Relaxed surfaces of K4Zn3F10 (I4/mmm)

Miller indices refer to the conventional cell with roughly a = 4.0 Å, c = 29.0 Å. A slab's termination, or an adsorbate's site, needn't be the most stable one. Unless it was free, the lattice is the bulk crystal's, which may come from another functional.

A (001) slab (10 F, 4 K and 3 Zn atoms), relaxed in r2SCAN+rVV10:
17
Lattice="4.0276 0 0 0 4.0276 0 0 0 27.6546" pbc="T T F"
F 0 0 7.786
K 2.014 2.014 7.95
Zn 0 0 9.777
F 2.014 0 9.826
F 0 2.014 9.826
F 0 0 11.81
K 2.014 2.014 11.837
Zn 0 0 13.827
F 2.014 0 13.827
F 0 2.014 13.827
F 0 0 15.844
K 2.014 2.014 15.817
F 2.014 0 17.829
F 0 2.014 17.829
Zn 0 0 17.878
K 2.014 2.014 19.705
F 0 0 19.869

A (110) slab (40 F, 16 K and 12 Zn atoms), relaxed in r2SCAN+rVV10:
68
Lattice="5.6958 0 0 -2.8479 14.511 0 0 0 26.9517" pbc="T T F"
F 4.134 0.001 8.049
F 4.126 4.041 8.044
F -1.24 10.455 8.043
K 2.917 2.005 9.111
K 0.005 12.507 9.069
F 0.177 2.016 9.153
K 2.871 5.947 9.205
K 0.008 8.563 9.226
F 2.867 12.495 9.213
Zn 5.557 0.01 9.263
Zn -0.132 4.017 9.262
F 0.088 5.988 9.345
F 2.757 8.521 9.345
Zn 3.022 10.482 9.271
F 1.517 3.981 10.416
F 1.346 10.574 10.402
F -1.333 14.476 10.372
F 4.346 3.932 10.837
F 4.368 0.064 10.855
F -1.491 10.512 10.861
Zn 2.775 -0.001 12.037
Zn 2.768 4.026 12.039
F 2.809 6.024 12.037
Zn 0.086 10.49 12.045
F 0.014 12.514 12.036
K -0.038 2.001 12.096
F 2.744 2.002 12.054
K -0.028 5.894 12.068
F 0.076 8.484 12.05
K 2.882 8.604 12.083
K 2.847 12.523 12.052
F 1.597 10.527 13.337
F -1.596 14.506 13.325
F 1.267 3.999 13.36
F 4.115 3.999 13.591
F -1.251 10.527 13.615
F 1.252 14.506 13.626
Zn 5.623 -0.001 14.914
F -0.104 2.002 14.898
K 2.81 2.001 14.855
Zn -0.08 4.026 14.912
K 2.82 5.894 14.884
F -0.039 6.024 14.915
F 2.924 8.484 14.901
K 0.034 8.604 14.868
Zn 2.934 10.49 14.907
K -0.001 12.523 14.899
F 2.862 12.514 14.916
F 1.52 0.064 16.097
F 1.498 3.932 16.115
F 1.357 10.512 16.091
F 4.365 3.981 16.535
F -1.502 10.574 16.55
F 1.515 14.476 16.58
F 2.936 5.988 17.607
F -0.091 8.521 17.607
Zn 2.709 0.01 17.688
Zn 2.715 4.017 17.69
K 0.023 5.947 17.747
K 2.856 8.563 17.726
Zn 0.175 10.482 17.681
F 0.019 12.495 17.739
K 0.069 2.005 17.84
F 3.025 2.016 17.799
K 2.853 12.507 17.883
F 1.286 0.001 18.903
F 1.278 4.041 18.908
F 1.608 10.455 18.908

A (101) slab (60 F, 24 K and 18 Zn atoms), relaxed in r2SCAN+rVV10 with the first 36 atoms held:
102
Lattice="8.0551 0 0 -2.0138 14.6501 0 0 0 27.528" pbc="T T F"
K 0 11.846 11.769
K 4.028 11.846 11.769
F 2.014 13.82 12.043
F 6.041 13.82 12.043
K 2.014 1.143 12.317
K 6.041 1.143 12.317
F 0 3.132 12.593
F 4.028 3.132 12.593
K 2.014 4.992 12.851
K 6.041 4.992 12.851
F 2.014 7.553 13.207
F 6.041 7.553 13.207
Zn 2.014 9.537 13.482
Zn 6.041 9.537 13.482
F 0 9.58 13.488
F 4.028 9.58 13.488
F 2.014 11.546 13.761
F 6.041 11.546 13.761
F 0 13.543 14.038
Zn 2.014 13.543 14.038
F 4.028 13.543 14.038
Zn 6.041 13.543 14.038
F 0 0.889 14.315
F 4.028 0.889 14.315
Zn 0 2.899 14.594
F 2.014 2.856 14.588
Zn 4.028 2.899 14.594
F 6.041 2.856 14.588
F 0 4.883 14.869
F 4.028 4.883 14.869
K 0 7.444 15.225
K 4.028 7.444 15.225
F 2.014 9.303 15.483
F 6.041 9.303 15.483
K 0 11.292 15.759
K 4.028 11.292 15.759
K 0 12.647 7.928
F -1.854 14.514 8.103
F 1.855 14.514 8.103
K 6.042 1.56 8.472
K 2.014 1.713 8.533
F 0.009 3.75 8.603
F 4.019 3.752 8.603
K 2.013 5.545 9.044
K 6.043 5.532 9.03
F 0 10.162 9.154
F 1.996 8.121 9.376
F 6.058 8.118 9.374
F 4.028 10.109 9.428
Zn 2.021 10.041 9.538
Zn 6.034 10.039 9.537
F 1.938 12.006 9.654
F 6.117 12.005 9.655
Zn 2.036 14.057 10
Zn 6.019 14.056 10
F 4.028 14.072 10.126
F 0 14.044 10.161
F -0.011 1.439 10.372
F 4.039 1.439 10.372
Zn -0.005 3.446 10.579
F 2.014 3.422 10.638
Zn 4.033 3.448 10.579
F 6.041 3.411 10.616
F -0.004 5.452 10.896
F 4.032 5.455 10.894
K -0.001 8.002 11.251
K 4.029 8.01 11.251
F 1.972 9.912 11.514
F 6.083 9.911 11.514
F 2.067 13.287 16.041
F 5.989 13.285 16.04
K 2.01 0.601 16.326
K 6.044 0.609 16.327
F 0 2.485 16.555
F 4.027 2.471 16.551
K 2 4.397 16.861
K 6.055 4.398 16.861
F 1.991 6.987 17.122
F 6.064 6.987 17.123
F 0 9.05 17.409
F 4.028 9.064 17.368
Zn 1.991 9.002 17.517
Zn 6.065 9.004 17.518
F 2.083 11.079 17.858
F 5.972 11.085 17.861
F 0.001 13.004 18.042
Zn 2.003 13.044 17.997
Zn 6.051 13.051 17.998
F 4.025 12.927 18.317
F -0.013 0.313 18.401
F 4.039 0.306 18.414
Zn 0 2.327 18.543
Zn 4.027 2.299 18.536
F 2.007 2.234 18.639
F 6.047 2.247 18.64
F 4.023 4.222 18.707
F 0.003 4.264 18.718
K 4.028 6.78 18.933
K 0 6.944 19.074
F 2.175 8.558 19.424
F 5.881 8.56 19.425
K 4.028 10.46 19.595

A (101) slab (60 F, 24 K and 18 Zn atoms), relaxed in r2SCAN+rVV10:
102
Lattice="8.0551 0 0 -2.0138 14.6501 0 0 0 27.528" pbc="T T F"
F 0 0.609 7.785
K 1.878 2.293 8.193
K 6.177 2.292 8.192
F 0 4.307 8.303
F 4.026 4.319 8.263
K 6.037 6.145 8.749
K 2.017 6.148 8.758
F 6.04 8.681 9.148
F 2.015 8.677 9.187
F 0.011 10.654 9.228
F 4.017 10.654 9.229
Zn 2.014 10.616 9.331
Zn 6.041 10.608 9.325
F 2.014 12.602 9.428
F 6.041 12.559 9.473
Zn 6.042 14.55 9.568
F 2.082 0.025 9.712
F 5.973 0.025 9.711
F 4.027 1.904 9.769
Zn 2.014 14.516 9.864
F 0.001 1.993 10.113
Zn 4.028 3.978 10.216
Zn -0.001 4.013 10.281
F 2.025 3.955 10.299
F 6.029 3.95 10.298
F -0.007 6.014 10.588
F 4.033 5.987 10.6
K 0 8.589 11.017
K 4.028 8.582 11.016
F 6.041 10.437 11.327
F 2.014 10.516 11.331
K -0.031 12.393 11.467
K 4.058 12.392 11.467
F 6.041 14.312 11.646
F 2.014 14.323 11.815
K 1.985 1.659 12.002
K 6.07 1.659 12.002
F 4.028 3.587 12.194
F -0.001 3.747 12.269
K 2.027 5.549 12.56
K 6.029 5.551 12.562
F 2.014 8.118 12.952
F 6.042 8.121 13.05
F -0.003 10.144 13.298
Zn 2.014 10.1 13.282
F 4.031 10.142 13.298
Zn 6.041 10.111 13.31
F 6.041 12.121 13.522
F 2.014 12.105 13.623
Zn 6.041 14.107 13.681
F 0 14.096 13.764
Zn 2.014 14.086 13.847
F 4.028 14.096 13.764
F 0 1.438 13.905
F 4.028 1.422 14.006
Zn 0 3.443 14.246
F 2.017 3.399 14.23
Zn 4.028 3.432 14.218
F 6.038 3.401 14.23
F 4.027 5.422 14.478
F 0 5.425 14.576
K -0.013 7.993 14.968
K 4.04 7.991 14.966
F 2.014 9.796 15.259
F 6.041 9.956 15.334
K 0.028 11.884 15.526
K 3.999 11.884 15.526
F 6.041 13.87 15.713
F 2.014 13.881 15.882
K 2.044 1.15 16.061
K 6.011 1.151 16.061
F 0 3.027 16.197
F 4.028 3.106 16.201
K 2.013 4.954 16.511
K 6.041 4.961 16.512
F 2.02 7.529 16.94
F 6.036 7.556 16.928
Zn 2.015 9.53 17.247
F -0.011 9.588 17.229
F 4.039 9.593 17.23
Zn 6.041 9.565 17.312
F 2.013 11.549 17.415
Zn 6.041 13.676 17.664
F 6.042 11.639 17.759
F -0.068 13.518 17.816
F 4.096 13.518 17.817
Zn 2.014 13.642 17.96
F 0 0.941 18.1
F 4.027 0.984 18.055
Zn 0 2.927 18.197
Zn 4.028 2.934 18.203
F 2.003 2.889 18.3
F 6.052 2.889 18.299
F -0.001 4.866 18.341
F 4.029 4.862 18.38
K -0.003 7.394 18.77
K 4.032 7.398 18.779
F 2.014 9.236 19.225
F 6.043 9.224 19.265
K 0.136 11.249 19.335
K 3.892 11.251 19.336
F 2.013 12.934 19.743

A (211) slab (60 F, 24 K and 18 Zn atoms), relaxed in r2SCAN+rVV10 with the first 41 atoms held:
102
Lattice="9.0059 0 0 2.7018 14.5389 0 0 0 27.6484" pbc="T T F"
K 8.105 6.034 11.662
F 3.602 4.161 11.779
K 8.105 2.156 11.903
F 3.602 0.167 12.026
K 10.807 12.717 12.15
F 6.304 10.713 12.274
K 1.801 8.84 12.391
F 1.801 6.259 12.551
F 6.304 4.216 12.678
Zn 1.801 4.26 12.675
F 1.801 2.235 12.8
Zn 1.801 0.223 12.925
F 6.304 0.223 12.925
F 4.503 12.75 13.05
Zn 4.503 10.725 13.176
F 9.006 10.769 13.173
F 4.503 8.726 13.3
K 4.503 6.146 13.46
F 9.006 4.272 13.576
K 4.503 2.268 13.701
F 9.006 0.279 13.824
K 7.205 12.829 13.948
F 2.702 10.825 14.072
K 7.205 8.951 14.188
F 7.205 6.37 14.348
F 2.702 4.328 14.475
Zn 7.205 4.371 14.473
F 7.205 2.346 14.598
F 2.702 0.335 14.723
Zn 7.205 0.335 14.723
F 9.907 12.862 14.848
Zn 9.907 10.837 14.974
F 5.404 10.88 14.971
F 9.907 8.838 15.098
K 9.907 6.257 15.258
F 5.404 4.384 15.374
K 0.901 2.379 15.498
F 5.404 0.391 15.622
K 3.602 12.941 15.745
F 8.105 10.936 15.87
K 3.602 9.063 15.986
F 10.51 10.422 7.952
F 1.8 3.971 8.441
F 4.27 14.416 8.44
K 8.929 12.448 8.679
K 9.011 8.571 8.839
Zn 9.044 4.051 9.173
F 9.029 6.043 9.195
F 8.87 2.06 9.267
F 7.225 14.368 9.348
Zn 9.005 0.065 9.393
F 2.639 12.483 9.52
Zn 2.525 10.523 9.556
F 7.184 10.465 9.555
K 2.732 1.842 9.661
K 2.614 5.951 9.844
F 2.828 8.596 9.797
F 7.146 4.121 9.912
K 5.392 12.717 10.203
F 9.946 14.506 10.199
K 5.405 8.699 10.609
F 9.88 10.534 10.643
F 5.23 6.07 10.782
Zn 5.457 4.138 10.891
Zn 5.388 0.135 11.03
F 5.322 2.187 10.969
F 0.777 4.087 11.033
F 0.862 0.113 11.202
Zn 8.038 10.609 11.338
F 3.688 10.672 11.289
F 8.129 12.631 11.324
F 8.036 8.585 11.601
F 3.579 6.498 16.181
Zn 3.621 4.488 16.263
F 3.599 2.464 16.364
F 7.984 4.314 16.528
Zn 3.648 0.42 16.562
F 8.005 0.454 16.596
Zn 6.199 10.977 16.743
F 10.881 11.113 16.683
F 6.37 12.907 16.753
K 6.272 6.419 16.98
F 6.41 9.091 17.031
F 1.764 4.388 17.058
K 6.18 2.48 17.185
F 1.824 0.647 17.451
K 8.974 13.047 17.574
K 9.071 9.134 17.752
F 4.452 11.146 17.787
F 8.895 6.476 17.89
Zn 9.121 4.518 18.126
F 4.491 4.602 18.076
Zn 9.08 0.522 18.206
F 4.609 0.693 18.255
F 8.776 2.376 18.499
F 2.657 9.027 18.46
Zn 2.634 11.01 18.509
F 2.584 13.278 18.687
K 2.615 6.48 18.757
K 2.896 2.649 18.955
F 9.916 11.138 19.246
F 1.125 4.53 19.707

A (213) slab (60 F, 24 K and 18 Zn atoms), relaxed in r2SCAN+rVV10 with the first 43 atoms held:
102
Lattice="9.0059 0 0 -0.9006 14.7604 0 0 0 27.5742" pbc="T T F"
K 6.304 3.443 11.652
F 0 7.594 11.795
Zn 2.702 12.103 11.871
F 7.205 12.146 11.863
F 1.801 1.484 12.016
Zn 0 5.624 12.161
F 4.503 5.582 12.169
F 2.702 10.134 12.238
K 5.404 14.285 12.381
F 0 3.63 12.533
K 2.702 7.592 12.711
F 0.901 12.311 12.749
Zn 0 1.648 12.902
F 4.503 1.648 12.902
F 7.205 5.747 13.055
K 5.404 10.465 13.092
F 8.105 14.427 13.271
K 2.702 3.772 13.422
F 5.404 7.923 13.566
Zn 8.105 12.433 13.642
F 3.602 12.476 13.634
F 7.205 1.813 13.787
F 0.901 5.911 13.94
Zn 5.404 5.954 13.932
F 8.105 10.464 14.009
K 1.801 14.615 14.152
F 5.404 3.96 14.304
K 8.105 7.922 14.482
F 6.304 12.64 14.519
F 0.901 1.978 14.672
Zn 5.404 1.978 14.672
F 3.602 6.076 14.826
K 1.801 10.795 14.863
F 4.503 14.757 15.041
K 8.105 4.102 15.193
F 1.801 8.253 15.336
F 0 12.805 15.405
Zn 4.503 12.763 15.413
F 3.602 2.143 15.558
F 6.304 6.241 15.711
Zn 1.801 6.284 15.703
F 4.503 10.793 15.779
K 8.105 0.184 15.923
F 7.266 6.545 7.918
K 7.021 9.312 8.066
F 5.23 11.241 8.423
F 7.461 2.943 8.588
Zn 7.063 4.907 8.739
K 3.594 13.56 9.007
F 6.367 14.12 9.162
F 8.032 11.402 9.259
F 2.593 0.844 9.441
Zn 7.126 1.201 9.396
F 5.289 4.863 9.421
K 3.586 9.763 9.777
K 1.029 3.06 10.014
F 3.76 7.196 10.039
Zn 6.305 11.648 10.035
F 1.95 11.796 10.077
F 5.393 1.258 10.17
F 8.045 5.052 10.386
Zn 3.622 5.325 10.45
K 0.07 13.753 10.538
F 6.218 9.67 10.551
F 3.508 3.357 10.725
F 8.196 1.399 10.988
F 4.626 12.092 10.983
Zn 3.558 1.328 11.085
F 1.762 5.379 11.119
K 6.332 7.226 11.089
K 0.016 10.166 11.416
F 2.792 14.106 11.507
F 1.681 4.266 15.976
K 4.52 8.182 16.309
F 2.732 13.045 16.34
F 6.359 2.229 16.395
Zn 1.803 2.308 16.54
F -0.053 6.42 16.489
K 7.197 11.144 16.621
F 1.905 0.284 16.817
F 7.296 8.659 17.015
Zn 0.939 13.059 17.124
F 5.515 13.212 17.11
F -0.071 2.376 17.436
K 4.533 4.596 17.37
F 0.88 11.138 17.397
F 2.602 6.582 17.478
Zn 7.255 6.623 17.58
K 4.438 0.816 17.794
F 7.38 4.591 17.844
K 0.938 8.603 17.819
F -0.701 13.347 18.132
Zn 7.18 2.585 18.184
F 2.672 2.853 18.157
F 5.525 6.977 18.38
K 0.929 4.84 18.566
F 7.104 0.495 18.831
Zn 6.488 13.401 18.802
F 5.596 2.791 19.092
F 8.369 7.12 19.161
F 6.35 11.665 19.436
K 6.577 8.978 19.571

A (215) slab (60 F, 24 K and 18 Zn atoms), relaxed in r2SCAN+rVV10 with the first 43 atoms held:
102
Lattice="9.0059 0 0 -4.503 15.1936 0 0 0 27.7458" pbc="T T F"
Zn 1.801 7.599 11.814
F 6.304 7.558 11.827
F 5.404 1.278 11.89
K 4.503 9.618 12.131
F 3.602 3.47 12.153
K -1.801 12.516 12.174
F 1.801 5.662 12.415
Zn 0.901 14.534 12.491
F -3.602 14.575 12.478
K 8.105 1.567 12.743
F 0 7.825 12.687
F -1.801 10.046 12.941
Zn 1.801 3.737 13.013
F 6.304 3.737 13.013
F 0.901 12.621 13.085
K 4.503 5.907 13.282
F -0.901 14.842 13.338
Zn -1.801 8.133 13.534
F 2.702 8.092 13.547
F 1.801 1.812 13.61
F 0 4.004 13.873
K 0.901 10.151 13.851
K 3.602 13.049 13.895
F -1.801 6.196 14.136
Zn -2.702 15.068 14.211
F 1.801 15.109 14.199
F 5.404 8.359 14.407
K 4.503 2.1 14.463
F 2.702 4.271 14.733
Zn 7.205 4.271 14.733
F 3.602 10.58 14.661
F -2.702 13.155 14.805
K 0.901 6.441 15.003
F 0 0.183 15.059
F 7.205 2.346 15.33
F -0.901 8.626 15.268
Zn 3.602 8.667 15.255
F 5.404 4.537 15.593
K -2.702 10.685 15.571
K 0 13.583 15.615
F 2.702 0.449 15.919
Zn 7.205 0.408 15.932
F 3.602 6.729 15.856
F 0.53 6.914 6.971
Zn -0.122 6.219 8.483
F 0.268 4.263 8.674
K 5.088 11.511 8.855
F 3.366 13.41 9.141
F -1.848 6.669 9.203
K 6.209 0.433 9.464
F 5.578 9.012 9.606
F 4.366 2.548 9.66
Zn -0.089 2.719 9.701
F 0.041 0.858 9.822
K 2.798 4.797 9.93
F -2.782 13.564 9.929
F 0.768 6.79 10.132
Zn 5.427 7.135 10.132
F 7.169 2.956 10.4
K -0.866 8.949 10.486
F 5.316 5.207 10.619
K 1.855 12.033 10.708
Zn 4.503 13.975 10.686
F 3.564 7.281 10.799
F 0.126 13.982 10.75
K 2.781 0.82 11.012
F 0.999 3.204 11.208
Zn 5.336 3.206 11.232
F 1.648 9.495 11.227
F 4.415 12.027 11.387
F 2.797 14.436 11.631
K -0.977 5.385 11.739
F 1.746 8.876 16.003
K 0.975 2.673 16.19
F 0.107 11.164 16.269
F -0.836 4.736 16.398
F 2.832 13.656 16.389
Zn 3.625 4.806 16.57
F 5.44 0.696 16.869
F 3.751 2.814 17.045
F 4.396 9.231 16.978
K 6.289 7.201 17.108
Zn 0.028 9.22 17.063
K 2.673 11.175 17.081
F 1.743 5.037 17.388
F 8.211 1.14 17.541
K -3.665 14.249 17.478
Zn 3.639 0.864 17.598
F 0.173 7.255 17.562
F -1.704 9.713 17.794
K 6.259 3.488 17.98
Zn -0.027 5.325 18.128
F 4.476 5.503 18.137
F -1.001 14.144 18.073
K 2.742 7.563 18.283
F 1.998 1.34 18.511
F 1.158 9.839 18.591
K -0.57 11.703 18.907
F -0.04 3.406 19.004
F -1.626 5.641 18.993
Zn 0.182 1.573 19.225
F 4.499 15.148 20.012
